Relaxed structures from a DFT study of Mn on W's site beside an adatom of H in free-standing monolayer 2H-WS2

They can include metastable forms and reference structures, such as a clean host or a free molecule. Learned potentials proposed many of the starting structures, and made any amorphous part.

A slab (HMnS72W35, charge -2, net moment 4 μB), relaxed in r2SCAN+rVV10:
109
Lattice="19.0199 0 0 -9.5099 16.4717 0 0 0 19" pbc="T T F"
S 3.191 1.841 7.785
S 6.357 1.829 7.797
S 9.521 1.827 7.815
S 12.685 1.82 7.841
S -0.003 1.89 7.778
S -1.593 4.589 7.808
S 1.589 4.612 7.782
S 4.763 4.589 7.797
S 7.933 4.579 7.81
S 11.102 4.573 7.824
S 14.267 4.567 7.833
S -3.172 7.322 7.819
S -0.003 7.332 7.81
S 3.17 7.335 7.806
S 6.343 7.331 7.815
S 9.512 7.326 7.824
S 12.682 7.321 7.825
S -4.754 10.063 7.819
S -1.584 10.065 7.813
S 1.584 10.072 7.817
S 4.751 10.073 7.827
S 7.92 10.074 7.841
S 11.09 10.071 7.833
S -6.332 12.796 7.808
S -3.161 12.801 7.81
S 0.005 12.806 7.817
S 3.174 12.813 7.845
S -7.873 15.522 7.778
S -4.721 15.541 7.782
S -1.571 15.548 7.806
S 1.59 15.548 7.827
S 15.839 1.793 7.867
S 6.333 12.82 7.863
S 9.473 12.819 7.867
S 4.76 15.545 7.863
S 7.959 15.575 8.044
W 3.235 0.005 9.339
Mn 0.293 0.168 9.257
W 1.623 2.797 9.339
W 7.931 2.745 9.368
W 11.094 2.743 9.387
W 14.263 2.744 9.408
W 4.766 2.751 9.351
W 17.404 2.781 9.378
W -3.162 5.499 9.386
W 0.003 5.501 9.367
W 3.168 5.504 9.361
W 6.343 5.495 9.368
W 9.512 5.491 9.379
W 12.682 5.492 9.387
W -4.751 8.237 9.384
W -1.585 8.24 9.377
W 1.583 8.241 9.374
W 4.751 8.236 9.378
W 7.924 8.234 9.387
W 11.098 8.235 9.387
W -6.328 10.982 9.386
W -3.165 10.977 9.377
W -0.003 10.978 9.38
W 3.16 10.974 9.393
W 6.318 10.973 9.408
W 9.509 10.979 9.408
W -4.743 13.722 9.367
W -1.581 13.721 9.374
W 1.574 13.72 9.393
W 4.739 13.716 9.431
W 11.111 13.68 9.378
W -3.158 16.462 9.361
W -0.002 16.467 9.378
W 3.153 16.456 9.408
W 15.775 0.003 9.474
W 7.89 13.658 9.474
S 0.016 1.824 10.868
S 3.185 1.838 10.9
S 6.341 1.829 10.92
S 9.502 1.828 10.939
S -1.572 4.591 10.948
S 1.593 4.587 10.928
S 4.756 4.576 10.92
S 7.922 4.573 10.932
S 11.093 4.577 10.945
S -3.165 7.326 10.946
S 0.001 7.323 10.935
S 3.165 7.318 10.934
S 6.335 7.314 10.939
S 9.511 7.317 10.945
S 12.684 7.322 10.948
S -4.747 10.066 10.946
S -1.586 10.065 10.943
S 1.573 10.058 10.947
S -6.319 12.813 10.948
S -3.166 12.81 10.935
S -0.012 12.804 10.947
S -7.921 15.572 10.869
S -4.74 15.556 10.928
S -1.589 15.553 10.934
S 12.665 1.832 10.961
S 15.849 1.86 10.978
S 14.266 4.588 10.954
S 4.735 10.045 10.957
S 7.92 10.051 10.961
S 11.107 10.059 10.954
S 6.289 12.75 11.012
S 3.14 12.793 10.968
S 9.536 12.794 10.979
S 1.558 15.549 10.956
S 4.677 15.542 11.012
S 7.681 15.415 11.222
H 8.865 16.098 11.175

A slab (HMnS72W35, charge -2, net moment 2 μB), relaxed in r2SCAN+rVV10:
109
Lattice="19.0199 0 0 -9.5099 16.4717 0 0 0 19" pbc="T T F"
S -0.009 1.884 7.349
S -7.884 15.521 7.35
S 3.176 1.832 7.356
S 6.351 1.825 7.386
S 9.518 1.825 7.411
S 12.683 1.819 7.437
S -1.597 4.588 7.393
S 1.585 4.613 7.365
S 4.757 4.586 7.386
S 7.929 4.577 7.405
S 11.098 4.571 7.42
S 14.263 4.567 7.427
S -3.173 7.322 7.411
S -0.003 7.336 7.398
S 3.172 7.337 7.399
S 6.341 7.329 7.411
S 9.509 7.324 7.42
S 12.679 7.319 7.42
S -4.755 10.061 7.411
S -1.581 10.067 7.406
S 1.59 10.076 7.411
S 4.758 10.079 7.424
S 7.918 10.072 7.437
S 11.087 10.067 7.427
S -6.335 12.793 7.393
S -3.158 12.8 7.398
S 0.012 12.809 7.411
S 3.187 12.82 7.441
S -4.722 15.536 7.365
S -1.569 15.548 7.399
S 1.599 15.551 7.424
S 15.829 1.799 7.454
S 6.352 12.834 7.462
S 9.474 12.806 7.454
S 4.782 15.554 7.461
S 8.048 15.626 7.678
Mn 0.298 0.172 8.753
W 4.751 2.742 8.93
W 1.582 2.782 8.906
W 3.164 5.499 8.948
W -6.309 16.449 8.906
W -3.165 16.461 8.948
W 7.923 2.74 8.96
W 11.09 2.741 8.984
W 14.26 2.745 9.003
W 17.398 2.772 8.959
W -3.162 5.497 8.975
W 0.001 5.5 8.95
W 6.336 5.489 8.96
W 9.508 5.488 8.975
W 12.679 5.491 8.983
W -4.752 8.236 8.977
W -1.585 8.24 8.968
W 1.584 8.241 8.965
W 4.751 8.236 8.973
W 7.92 8.232 8.984
W 11.096 8.233 8.983
W -6.329 10.983 8.975
W -3.166 10.977 8.968
W 0.001 10.981 8.973
W 3.166 10.979 8.988
W 6.327 10.982 9.004
W 9.508 10.975 9.003
W -4.746 13.721 8.95
W -1.58 13.721 8.965
W 1.582 13.723 8.988
W 4.754 13.725 9.028
W 11.099 13.679 8.959
W -0.001 16.466 8.973
W 3.166 16.458 9.004
W 15.797 0.012 9.079
W 7.911 13.672 9.079
S 0.005 1.761 10.41
S -7.982 15.595 10.41
S 3.152 1.819 10.464
S 6.323 1.825 10.505
S 9.495 1.826 10.534
S -1.569 4.582 10.529
S 1.581 4.568 10.506
S 4.743 4.562 10.505
S 7.914 4.568 10.526
S 11.09 4.575 10.541
S 14.267 4.59 10.547
S -3.163 7.324 10.537
S 0.001 7.319 10.523
S 3.163 7.313 10.525
S 6.33 7.308 10.534
S 9.508 7.314 10.541
S 12.683 7.322 10.542
S -4.748 10.068 10.537
S -1.585 10.065 10.533
S 1.577 10.059 10.539
S 11.109 10.059 10.547
S -6.326 12.821 10.529
S -3.17 12.812 10.523
S -0.009 12.806 10.539
S -4.763 15.555 10.506
S -1.595 15.553 10.525
S 12.664 1.832 10.558
S 15.851 1.874 10.575
S 4.741 10.05 10.551
S 7.919 10.05 10.558
S 3.151 12.799 10.562
S 6.31 12.77 10.607
S 9.549 12.788 10.576
S 4.705 15.55 10.607
S 1.565 15.551 10.551
S 7.866 15.521 10.749
H 6.973 15.005 11.651

A slab (HMnS72W35, charge -2, net moment 4 μB), relaxed in HSE06:
109
Lattice="18.9535 0 0 -9.4768 16.4142 0 0 0 19" pbc="T T F"
S 3.152 1.844 7.441
S 6.317 1.823 7.422
S 9.477 1.82 7.417
S 12.638 1.823 7.422
S 15.802 1.844 7.44
S -1.577 4.571 7.43
S 1.578 4.571 7.431
S 4.734 4.561 7.426
S 7.895 4.554 7.415
S 11.059 4.554 7.415
S 14.221 4.561 7.426
S -3.153 7.297 7.414
S 0 7.297 7.423
S 3.154 7.297 7.414
S 6.312 7.287 7.408
S 9.477 7.285 7.404
S 12.642 7.287 7.408
S -4.725 10.022 7.4
S -1.574 10.029 7.407
S 1.574 10.029 7.407
S 4.725 10.021 7.4
S 7.888 10.015 7.393
S 11.066 10.015 7.393
S -6.285 12.74 7.376
S 6.286 12.74 7.376
S 9.477 12.738 7.382
S -3.146 12.761 7.403
S 0 12.764 7.407
S 3.146 12.761 7.404
S -7.843 15.469 7.374
S -4.72 15.498 7.4
S -1.575 15.5 7.412
S 1.576 15.5 7.412
S 4.72 15.498 7.4
S 7.843 15.469 7.373
S 0 1.811 7.57
W 9.477 10.926 8.942
W 7.867 13.61 8.93
W 11.087 13.61 8.93
Mn 9.477 16.099 8.867
W 3.206 0.011 8.96
W 15.749 0.011 8.96
W 4.744 2.738 8.986
W 7.9 2.732 8.974
W 11.054 2.732 8.974
W 14.211 2.738 8.986
W 1.628 2.801 9.022
W 17.326 2.801 9.021
W -3.156 5.492 8.985
W 0 5.49 8.994
W 3.157 5.492 8.985
W 6.319 5.472 8.973
W 9.477 5.467 8.968
W 12.635 5.472 8.973
W -4.735 8.209 8.966
W -1.579 8.217 8.974
W 1.58 8.217 8.974
W 4.736 8.209 8.966
W 7.895 8.2 8.958
W 11.059 8.2 8.958
W -6.302 10.934 8.951
W -3.152 10.939 8.962
W 0 10.944 8.967
W 3.153 10.939 8.962
W 6.303 10.934 8.951
W -4.729 13.667 8.956
W -1.574 13.674 8.967
W 1.575 13.674 8.967
W 4.729 13.667 8.956
W -3.153 16.401 8.973
W 0 16.409 8.973
W 3.154 16.401 8.973
S 3.185 1.811 10.544
S 6.328 1.816 10.533
S 9.477 1.818 10.531
S 12.627 1.816 10.533
S 15.77 1.811 10.544
S 4.746 4.569 10.537
S 7.9 4.559 10.528
S 11.055 4.559 10.528
S 14.209 4.569 10.537
S -3.163 7.316 10.534
S 0 7.32 10.539
S 3.164 7.316 10.534
S 6.32 7.299 10.523
S 9.477 7.296 10.517
S 12.634 7.3 10.523
S -4.735 10.032 10.519
S -1.578 10.039 10.528
S 1.579 10.039 10.528
S 4.736 10.032 10.519
S 7.896 10.027 10.506
S 11.059 10.027 10.506
S 9.477 12.747 10.484
S -6.307 12.75 10.515
S -3.155 12.761 10.52
S 0 12.764 10.527
S 3.156 12.761 10.52
S 6.308 12.75 10.515
S -7.916 15.488 10.454
S -4.733 15.485 10.528
S -1.576 15.494 10.53
S 1.577 15.494 10.53
S 4.734 15.485 10.527
S 7.917 15.488 10.453
S 0 1.896 10.613
S -1.596 4.615 10.568
S 1.597 4.615 10.568
H 0 2.794 11.627

A slab (HMnS72W35, charge +2), relaxed in HSE06:
109
Lattice="18.9535 0 0 -9.4768 16.4142 0 0 0 19" pbc="T T F"
S 0.008 1.743 7.437
S 3.146 1.816 7.366
S 6.308 1.821 7.355
S 9.467 1.821 7.352
S 12.628 1.82 7.358
S 15.792 1.815 7.356
S -1.579 4.544 7.361
S 1.57 4.552 7.359
S 4.731 4.552 7.355
S 7.889 4.554 7.352
S 11.047 4.554 7.351
S 14.207 4.554 7.352
S -3.167 7.285 7.353
S -0.008 7.288 7.354
S 3.151 7.286 7.355
S 6.311 7.288 7.352
S 9.468 7.29 7.351
S 12.627 7.29 7.35
S -4.751 10.028 7.353
S -1.59 10.025 7.353
S 1.571 10.024 7.354
S 4.73 10.021 7.355
S 7.89 10.025 7.358
S 11.048 10.027 7.352
S -6.331 12.774 7.361
S -3.169 12.763 7.354
S -0.01 12.762 7.354
S 3.149 12.761 7.36
S 6.301 12.752 7.354
S 9.468 12.768 7.356
S -7.963 15.549 7.437
S -4.749 15.497 7.359
S -1.591 15.5 7.355
S 1.567 15.499 7.355
S 4.717 15.495 7.354
S 7.955 15.536 7.492
W 6.308 0 8.916
W 9.465 -0.001 8.913
W 15.729 0.017 8.924
W -1.569 2.723 8.924
W 1.574 2.74 8.929
W 4.731 2.731 8.919
W 7.889 2.732 8.913
W 11.045 2.733 8.913
W 14.21 2.736 8.917
W -0.006 5.467 8.918
W 3.154 5.463 8.916
W 6.31 5.466 8.913
W 9.469 5.467 8.911
W 12.627 5.466 8.911
W 15.785 5.46 8.914
W -1.589 8.199 8.912
W 1.571 8.199 8.913
W 4.732 8.197 8.913
W 7.889 8.198 8.913
W 11.048 8.202 8.911
W 14.205 8.201 8.911
W -3.17 10.938 8.912
W -0.009 10.937 8.912
W 3.15 10.933 8.915
W 6.306 10.932 8.919
W 9.475 10.938 8.917
W 12.621 10.94 8.914
W 7.879 13.613 8.924
W -7.903 13.694 8.924
W -4.745 13.675 8.918
W -1.59 13.674 8.913
W 1.567 13.675 8.915
W 4.73 13.673 8.921
W -6.317 16.406 8.929
W 3.143 16.409 8.919
Mn 0.039 0.022 8.962
S 7.964 15.54 10.296
S 0.011 1.777 10.44
S -7.932 15.535 10.44
S 3.157 1.822 10.487
S 6.314 1.821 10.477
S 9.467 1.822 10.474
S 12.622 1.825 10.474
S 15.782 1.829 10.486
S -1.583 4.554 10.476
S 1.573 4.566 10.483
S 4.735 4.557 10.477
S 7.891 4.556 10.472
S 11.047 4.557 10.471
S 14.204 4.56 10.475
S -3.169 7.288 10.47
S -0.01 7.293 10.474
S 3.151 7.289 10.473
S 6.311 7.287 10.474
S 9.47 7.288 10.471
S 12.627 7.29 10.47
S -4.749 10.025 10.47
S -1.59 10.025 10.47
S 1.569 10.023 10.472
S 4.726 10.016 10.476
S 7.892 10.018 10.474
S 11.052 10.02 10.475
S 6.292 12.744 10.489
S -6.324 12.766 10.476
S -3.165 12.759 10.474
S -0.012 12.76 10.472
S 3.143 12.757 10.473
S 9.476 12.752 10.486
S -4.736 15.493 10.483
S -1.589 15.498 10.473
S 1.561 15.498 10.476
S 4.706 15.49 10.489
H 8.007 15.565 11.65

A slab (HMnS72W35, charge +2, net moment 2 μB), relaxed in HSE06:
109
Lattice="18.9535 0 0 -9.4768 16.4142 0 0 0 19" pbc="T T F"
S 3.188 1.838 7.309
S 6.339 1.829 7.33
S 9.484 1.825 7.348
S 0.013 1.887 7.313
S -1.587 4.588 7.33
S 1.595 4.602 7.315
S 4.752 4.575 7.329
S 7.907 4.565 7.342
S -3.167 7.296 7.348
S -0.002 7.309 7.337
S 3.165 7.311 7.338
S 6.324 7.301 7.349
S 12.63 7.294 7.35
S -4.745 10.027 7.347
S -1.581 10.033 7.343
S -6.317 12.755 7.343
S -3.153 12.759 7.339
S -7.838 15.48 7.294
S -4.697 15.491 7.316
S -1.565 15.5 7.34
S 12.638 1.819 7.375
S 15.8 1.773 7.407
S 14.207 4.546 7.357
S 11.058 4.556 7.356
S 9.475 7.297 7.353
S 1.58 10.035 7.351
S 4.735 10.032 7.363
S 7.892 10.032 7.373
S 11.045 10.029 7.359
S 0.002 12.765 7.351
S 3.159 12.766 7.381
S 6.306 12.761 7.407
S 9.435 12.774 7.4
S 1.579 15.499 7.369
S 4.715 15.484 7.406
S 7.929 15.533 7.629
Mn 0.285 0.117 8.769
W 3.209 0 8.862
W 6.331 0.003 8.891
W 9.47 0.004 8.913
W 12.614 0.003 8.947
W 4.754 2.744 8.881
W 7.903 2.741 8.901
W 11.05 2.734 8.92
W 14.218 2.734 8.935
W -1.573 2.797 8.9
W 1.6 2.778 8.86
W 0.005 5.482 8.89
W 3.17 5.485 8.891
W 6.323 5.472 8.901
W 9.478 5.473 8.91
W 12.636 5.474 8.914
W 15.785 5.468 8.907
W -1.582 8.211 8.902
W 1.579 8.207 8.902
W 4.738 8.202 8.911
W 7.897 8.201 8.919
W 11.055 8.203 8.915
W 14.209 8.207 8.908
W -3.162 10.939 8.903
W -0.006 10.94 8.909
W 3.15 10.932 8.926
W 6.303 10.92 8.943
W 9.477 10.934 8.936
W 12.633 10.938 8.91
W -7.885 13.663 8.909
W -4.73 13.678 8.893
W -1.581 13.678 8.904
W 1.564 13.672 8.927
W 7.85 13.605 9.021
W 4.719 13.664 8.968
W 6.209 16.379 9.018
S 0.007 1.808 10.371
S 3.17 1.827 10.422
S 1.591 4.57 10.447
S -7.899 15.534 10.394
S -4.726 15.505 10.448
S 6.319 1.828 10.451
S 9.464 1.828 10.474
S 12.62 1.84 10.494
S 15.809 1.842 10.497
S -1.569 4.591 10.466
S 4.742 4.559 10.452
S 7.897 4.56 10.465
S 11.053 4.564 10.473
S 14.211 4.57 10.48
S -3.16 7.298 10.463
S -0.001 7.297 10.459
S 3.156 7.291 10.464
S 6.316 7.284 10.471
S 9.478 7.288 10.476
S 12.636 7.296 10.474
S -4.738 10.03 10.468
S -1.586 10.029 10.466
S 1.565 10.018 10.473
S 4.718 10.002 10.489
S 7.898 10.008 10.492
S 11.067 10.019 10.481
S 3.122 12.743 10.5
S 6.263 12.694 10.543
S 9.505 12.746 10.508
S -6.302 12.769 10.464
S -3.161 12.765 10.46
S -0.02 12.759 10.475
S -1.587 15.502 10.464
S 1.543 15.499 10.488
S 4.64 15.477 10.55
S 7.772 15.423 10.662
H 7.029 14.992 11.706

A slab (HMnS72W35, charge +1, net moment 1 μB), relaxed in HSE06:
109
Lattice="18.9535 0 0 -9.4768 16.4142 0 0 0 19" pbc="T T F"
S 3.187 1.84 7.329
S 6.344 1.833 7.343
S 0.022 1.868 7.33
S 1.597 4.601 7.33
S 4.76 4.577 7.343
S -7.847 15.499 7.33
S -4.694 15.496 7.33
S 9.496 1.831 7.361
S 12.649 1.825 7.384
S 15.797 1.793 7.411
S -1.576 4.57 7.357
S 7.916 4.57 7.356
S 11.069 4.564 7.368
S 14.222 4.556 7.373
S -3.154 7.299 7.361
S 0.007 7.309 7.352
S 3.174 7.313 7.352
S 6.334 7.308 7.361
S 9.487 7.304 7.368
S 12.643 7.299 7.366
S -4.733 10.033 7.361
S -1.57 10.036 7.357
S 1.591 10.041 7.362
S 4.749 10.04 7.374
S 7.905 10.041 7.384
S 11.057 10.038 7.373
S -6.307 12.764 7.357
S -3.143 12.766 7.352
S 0.015 12.771 7.362
S 3.173 12.775 7.387
S 6.322 12.774 7.412
S 9.451 12.784 7.411
S -1.557 15.506 7.352
S 1.593 15.506 7.374
S 4.747 15.502 7.412
S 7.954 15.535 7.591
Mn 0.231 0.133 8.805
W 6.338 0.008 8.903
W 9.484 0.007 8.922
W 4.76 2.748 8.894
W 7.911 2.744 8.912
W 11.063 2.743 8.931
W 14.221 2.744 8.947
W -1.572 2.76 8.925
W 1.604 2.782 8.88
W -3.151 5.477 8.924
W 0.015 5.484 8.907
W 3.176 5.484 8.903
W 6.332 5.479 8.912
W 9.488 5.478 8.923
W 12.645 5.478 8.928
W -4.73 8.212 8.922
W -1.572 8.213 8.916
W 1.589 8.213 8.914
W 4.749 8.209 8.922
W 7.907 8.209 8.931
W 11.067 8.212 8.928
W -6.309 10.946 8.924
W -3.15 10.946 8.916
W 0.007 10.946 8.919
W 3.163 10.942 8.933
W 9.487 10.944 8.948
W -7.872 13.672 8.925
W -4.72 13.685 8.907
W -1.569 13.683 8.914
W 1.581 13.682 8.933
W -6.265 16.412 8.88
W 12.628 0.004 8.95
W 6.318 10.934 8.95
W 7.867 13.63 9.018
W 4.734 13.676 8.969
W 6.261 16.412 9.018
S 0.032 1.805 10.407
S 3.173 1.832 10.435
S -7.898 15.539 10.407
S 6.327 1.832 10.462
S 9.478 1.832 10.481
S 12.631 1.839 10.502
S 15.807 1.858 10.516
S -1.558 4.579 10.479
S 1.597 4.574 10.463
S 4.751 4.563 10.462
S 7.906 4.564 10.475
S 11.063 4.569 10.486
S 14.224 4.578 10.493
S -3.147 7.303 10.479
S 0.01 7.301 10.471
S 3.166 7.296 10.473
S 6.325 7.292 10.481
S 9.488 7.296 10.486
S 12.647 7.302 10.485
S -4.725 10.037 10.479
S -1.573 10.034 10.476
S 1.578 10.028 10.482
S 4.732 10.014 10.495
S 7.908 10.019 10.502
S 11.076 10.029 10.493
S 6.28 12.716 10.543
S -6.29 12.775 10.479
S -3.149 12.772 10.471
S -0.003 12.767 10.482
S 3.14 12.755 10.504
S 9.513 12.76 10.516
S -4.717 15.51 10.463
S -1.575 15.508 10.473
S 1.562 15.505 10.494
S 4.676 15.495 10.543
S 7.8 15.446 10.673
H 7.01 14.99 11.671

A slab (HMnS72W35, charge +2), relaxed in rev-vdW-DF2:
109
Lattice="19.0394 0 0 -9.5197 16.4886 0 0 0 19" pbc="T T F"
S 3.173 1.832 7.342
S 6.347 1.835 7.333
S 9.519 1.835 7.331
S 12.692 1.835 7.338
S 15.867 1.835 7.333
S -1.578 4.57 7.339
S 1.585 4.576 7.336
S 4.762 4.579 7.333
S 7.934 4.581 7.331
S 11.106 4.581 7.331
S 14.279 4.581 7.333
S -3.173 7.323 7.334
S 0.001 7.326 7.334
S 3.175 7.324 7.335
S 6.348 7.326 7.331
S 9.52 7.327 7.331
S 12.693 7.328 7.331
S -4.764 10.079 7.334
S -1.587 10.076 7.334
S 1.589 10.075 7.335
S 4.762 10.073 7.336
S 7.935 10.074 7.338
S 11.107 10.075 7.333
S -6.351 12.837 7.339
S -3.175 12.827 7.334
S 0 12.827 7.335
S 3.175 12.826 7.341
S 6.343 12.819 7.334
S 9.523 12.824 7.333
S -4.764 15.574 7.336
S -1.589 15.576 7.335
S 1.585 15.577 7.336
S 4.753 15.572 7.335
S 0.014 1.757 7.413
S -7.991 15.622 7.413
S 8.002 15.612 7.461
W 3.183 0.003 8.923
W 6.344 0.006 8.912
W 9.517 0.006 8.911
W 12.689 0.003 8.917
W 15.812 0.031 8.921
W -1.578 2.742 8.919
W 1.594 2.756 8.923
W 4.763 2.75 8.915
W 7.934 2.75 8.91
W 11.103 2.751 8.911
W 14.28 2.756 8.916
W 0.004 5.495 8.914
W 3.178 5.491 8.912
W 6.348 5.496 8.91
W 9.52 5.497 8.908
W 12.691 5.497 8.909
W 15.865 5.489 8.912
W -1.587 8.242 8.909
W 1.588 8.242 8.911
W 4.764 8.239 8.911
W 7.934 8.24 8.911
W 11.106 8.242 8.909
W 14.278 8.243 8.908
W -3.176 10.994 8.909
W 0.001 10.993 8.91
W 3.176 10.989 8.913
W 6.347 10.987 8.917
W 9.526 10.989 8.915
W 12.686 10.995 8.912
W -4.759 13.744 8.914
W -1.588 13.743 8.91
W 1.585 13.744 8.913
W 4.765 13.743 8.919
W 7.933 13.678 8.921
W -7.934 13.751 8.919
Mn 0.048 0.028 8.951
S 8.013 15.619 10.298
S 0.019 1.787 10.449
S -7.963 15.611 10.449
S 3.183 1.838 10.499
S 6.352 1.835 10.49
S 9.518 1.836 10.489
S 12.686 1.84 10.49
S 15.86 1.85 10.503
S -1.58 4.579 10.492
S 1.588 4.588 10.496
S 4.765 4.583 10.49
S 7.935 4.581 10.487
S 11.105 4.583 10.487
S 14.275 4.588 10.49
S -3.174 7.326 10.485
S 0 7.33 10.488
S 3.175 7.326 10.487
S 6.349 7.325 10.489
S 9.521 7.325 10.487
S 12.693 7.328 10.486
S -4.762 10.077 10.485
S -1.588 10.076 10.485
S 1.586 10.075 10.487
S 4.758 10.068 10.49
S 7.936 10.066 10.49
S 11.111 10.069 10.49
S -6.345 12.831 10.492
S -3.172 12.824 10.488
S -0.002 12.825 10.487
S 3.17 12.822 10.489
S 6.335 12.81 10.504
S 9.532 12.81 10.503
S -4.752 15.57 10.496
S -1.588 15.575 10.487
S 1.579 15.576 10.49
S 4.742 15.569 10.504
H 8.087 15.662 11.669

A slab (HMnS72W35, charge +1, net moment 1 μB), relaxed in rev-vdW-DF2:
109
Lattice="19.0394 0 0 -9.5197 16.4886 0 0 0 19" pbc="T T F"
S 3.186 1.84 7.324
S 6.359 1.836 7.335
S 1.589 4.591 7.33
S 4.77 4.589 7.335
S 7.943 4.586 7.347
S -0.002 7.327 7.345
S 3.178 7.333 7.344
S -1.589 10.075 7.349
S -3.175 12.823 7.345
S -4.749 15.569 7.33
S -1.58 15.574 7.344
S 0.016 1.801 7.356
S 9.53 1.835 7.351
S 12.704 1.831 7.373
S 15.869 1.792 7.4
S -1.586 4.559 7.359
S 11.113 4.58 7.358
S 14.283 4.568 7.366
S -3.176 7.32 7.355
S 6.355 7.336 7.35
S 9.523 7.334 7.358
S 12.692 7.328 7.359
S -4.768 10.078 7.355
S 1.59 10.079 7.351
S 4.767 10.084 7.361
S 7.937 10.087 7.373
S 11.098 10.085 7.366
S -6.365 12.836 7.359
S 0.004 12.826 7.351
S 3.184 12.831 7.371
S 6.359 12.843 7.403
S 9.487 12.847 7.4
S -7.952 15.602 7.356
S 1.596 15.575 7.361
S 4.782 15.575 7.403
S 8.01 15.617 7.56
Mn 0.128 0.074 8.837
W 3.185 0.003 8.899
W 6.347 0.005 8.913
W 9.519 0.004 8.927
W -1.573 2.728 8.944
W 1.595 2.757 8.899
W 4.768 2.753 8.907
W 7.937 2.751 8.92
W 11.108 2.75 8.937
W -3.17 5.488 8.934
W 0.007 5.493 8.919
W 3.179 5.494 8.913
W 6.351 5.498 8.92
W 9.524 5.498 8.93
W 12.696 5.496 8.937
W -4.76 8.244 8.932
W -1.586 8.241 8.924
W 1.587 8.241 8.921
W 4.762 8.242 8.927
W 7.936 8.245 8.937
W 11.107 8.247 8.937
W -6.351 10.999 8.934
W -3.176 10.994 8.924
W -0.001 10.992 8.925
W 3.172 10.99 8.936
W -4.76 13.748 8.919
W -1.589 13.742 8.921
W 1.584 13.741 8.936
W -7.944 13.763 8.944
W 12.686 0.003 8.952
W 14.285 2.747 8.957
W 6.346 10.985 8.952
W 9.521 10.998 8.957
W 4.754 13.737 8.97
W 7.92 13.722 9.024
W 6.324 16.486 9.024
S 0.026 1.754 10.422
S -7.988 15.634 10.422
S 3.179 1.836 10.476
S 6.346 1.836 10.49
S 9.514 1.834 10.504
S 12.684 1.84 10.525
S -1.569 4.575 10.504
S 1.593 4.574 10.49
S 4.763 4.578 10.49
S 7.933 4.58 10.499
S 11.105 4.584 10.511
S 14.283 4.589 10.519
S -3.168 7.327 10.505
S 0.003 7.324 10.497
S 3.172 7.32 10.495
S 6.346 7.322 10.504
S 9.522 7.326 10.511
S 12.696 7.33 10.511
S -4.759 10.081 10.505
S -1.589 10.075 10.499
S 1.58 10.069 10.502
S 4.75 10.06 10.514
S 7.935 10.065 10.525
S 11.116 10.075 10.519
S -6.342 12.842 10.504
S -3.176 12.829 10.497
S -0.01 12.823 10.503
S 3.153 12.813 10.524
S -4.762 15.581 10.49
S -1.594 15.576 10.496
S 1.568 15.572 10.514
S 15.874 1.854 10.55
S 6.315 12.784 10.554
S 9.543 12.821 10.551
S 4.709 15.566 10.554
S 7.844 15.522 10.723
H 6.985 15.025 11.676

A slab (HMnS72W35, net moment 2 μB), relaxed in rev-vdW-DF2:
109
Lattice="19.0394 0 0 -9.5197 16.4886 0 0 0 19" pbc="T T F"
S 7.93 10.064 7.346
S 6.312 12.795 7.331
S 9.521 12.817 7.34
S 7.893 15.526 7.323
S 6.348 1.839 7.384
S 9.527 1.833 7.375
S 12.71 1.834 7.38
S 15.91 1.843 7.41
S 3.172 1.867 7.412
S -1.567 4.553 7.422
S 1.587 4.563 7.415
S 4.763 4.584 7.388
S 7.939 4.578 7.373
S 11.118 4.575 7.375
S 14.296 4.569 7.391
S -3.166 7.317 7.382
S 0 7.313 7.391
S 3.169 7.321 7.375
S 6.347 7.322 7.364
S 9.527 7.321 7.362
S 12.702 7.319 7.369
S -4.758 10.074 7.365
S -1.59 10.071 7.37
S 1.577 10.069 7.366
S 4.747 10.063 7.354
S 11.112 10.069 7.352
S -6.342 12.828 7.35
S -3.178 12.83 7.366
S -0.009 12.825 7.366
S 3.157 12.819 7.354
S -7.969 15.592 7.379
S -4.78 15.591 7.376
S -1.594 15.579 7.372
S 1.585 15.575 7.369
S 4.758 15.574 7.368
S 0.027 1.698 7.622
Mn 9.424 16.228 8.837
W 9.519 -0.001 8.947
W 9.528 5.495 8.945
W -4.759 8.245 8.946
W 4.761 8.244 8.939
W 7.937 8.243 8.932
W 11.111 8.243 8.936
W -6.351 10.997 8.931
W -3.177 10.995 8.941
W -0.005 10.993 8.942
W 3.167 10.989 8.933
W 6.339 10.979 8.922
W 9.517 10.986 8.917
W -7.928 13.745 8.917
W -4.77 13.745 8.939
W -1.592 13.744 8.942
W 1.581 13.739 8.938
W 4.75 13.724 8.926
W 7.893 13.711 8.899
W 3.174 16.485 8.947
W 6.354 16.473 8.947
W 3.179 0.044 8.964
W 6.34 0.001 8.953
W 7.943 2.75 8.952
W 11.116 2.745 8.952
W 14.292 2.739 8.97
W -1.581 2.758 9.032
W 1.648 2.787 9.045
W 4.777 2.76 8.974
W -3.17 5.496 8.971
W 0.009 5.499 8.989
W 3.181 5.509 8.969
W 6.357 5.501 8.951
W 12.7 5.494 8.954
W -1.587 8.246 8.956
W 1.588 8.247 8.953
S 7.959 15.539 10.445
S -8.02 15.613 10.437
S 6.368 1.831 10.534
S 9.528 1.829 10.525
S 12.694 1.821 10.532
S 4.782 4.599 10.541
S 7.945 4.584 10.525
S 11.11 4.58 10.525
S 14.277 4.578 10.54
S -3.178 7.341 10.532
S 0.002 7.35 10.541
S 3.184 7.349 10.53
S 6.355 7.339 10.516
S 9.524 7.333 10.512
S 12.692 7.333 10.521
S -4.768 10.085 10.513
S -1.592 10.086 10.522
S 1.585 10.085 10.518
S 4.759 10.077 10.508
S 7.934 10.078 10.5
S 11.1 10.082 10.503
S -6.362 12.834 10.508
S -3.182 12.829 10.514
S -0.005 12.826 10.516
S 3.168 12.819 10.51
S 6.334 12.805 10.5
S 9.509 12.826 10.478
S 4.761 15.55 10.511
S -4.773 15.569 10.527
S -1.59 15.571 10.523
S 1.586 15.566 10.52
S 3.228 1.833 10.577
S 15.864 1.8 10.556
S -1.596 4.613 10.569
S 1.619 4.637 10.582
S 0.035 1.909 10.711
H 0 2.884 11.677
